Relaxed crystal structures

BaAlO(BO3) (C2/c), relaxed in r2SCAN:
{"group": "C2/c", "cell": {"a": 15.932, "b": 9.305, "c": 5.832, "beta": 100.35}, "sites": [["Ba", "8f", 0.1051, 0.3628, 0.047], ["Al", "8f", 0.1939, 0.005, 0.3411], ["B", "8f", 0.1078, 0.2196, 0.5543], ["O", "8f", 0.0668, 0.3489, 0.5387], ["O", "8f", 0.2547, 0.9764, 0.62], ["O", "8f", 0.1305, 0.158, 0.3577], ["O", "8f", 0.129, 0.1489, 0.7658]]}

BaGaO(BO3) (C2/c), relaxed in r2SCAN:
{"group": "C2/c", "cell": {"a": 16.098, "b": 9.361, "c": 5.939, "beta": 100.89}, "sites": [["Ba", "8f", 0.1042, 0.3645, 0.0465], ["Ga", "8f", 0.1942, 0.0061, 0.3442], ["B", "8f", 0.1066, 0.2235, 0.5561], ["O", "8f", 0.0655, 0.3514, 0.5408], ["O", "8f", 0.2606, 0.9737, 0.6269], ["O", "8f", 0.1289, 0.1651, 0.3609], ["O", "8f", 0.1265, 0.1533, 0.7649]]}

BaAlO(BO3) (Cccm), relaxed in r2SCAN:
{"group": "Cccm", "cell": {"a": 9.177, "b": 16.26, "c": 5.92}, "sites": [["Ba", "8l", 0.1443, 0.0996, 0], ["Al", "8h", 0, 0.3056, 0.25], ["B", "8l", 0.2206, 0.6095, 0], ["O", "8l", 0.0315, 0.2508, 0], ["O", "8l", 0.1498, 0.9319, 0], ["O", "16m", 0.1542, 0.3689, 0.2988]]}

BaAlO(BO3) (Pccn), relaxed in r2SCAN:
{"group": "Pccn", "cell": {"a": 9.304, "b": 15.673, "c": 5.831}, "sites": [["Ba", "8e", 0.3872, 0.1449, 0.1188], ["Al", "8e", 0.745, 0.0561, 0.3692], ["B", "8e", 0.5304, 0.1422, 0.6247], ["O", "8e", 0.4011, 0.1833, 0.6293], ["O", "8e", 0.7737, 0.9952, 0.6183], ["O", "8e", 0.5919, 0.1194, 0.417], ["O", "8e", 0.6013, 0.1211, 0.8258]]}
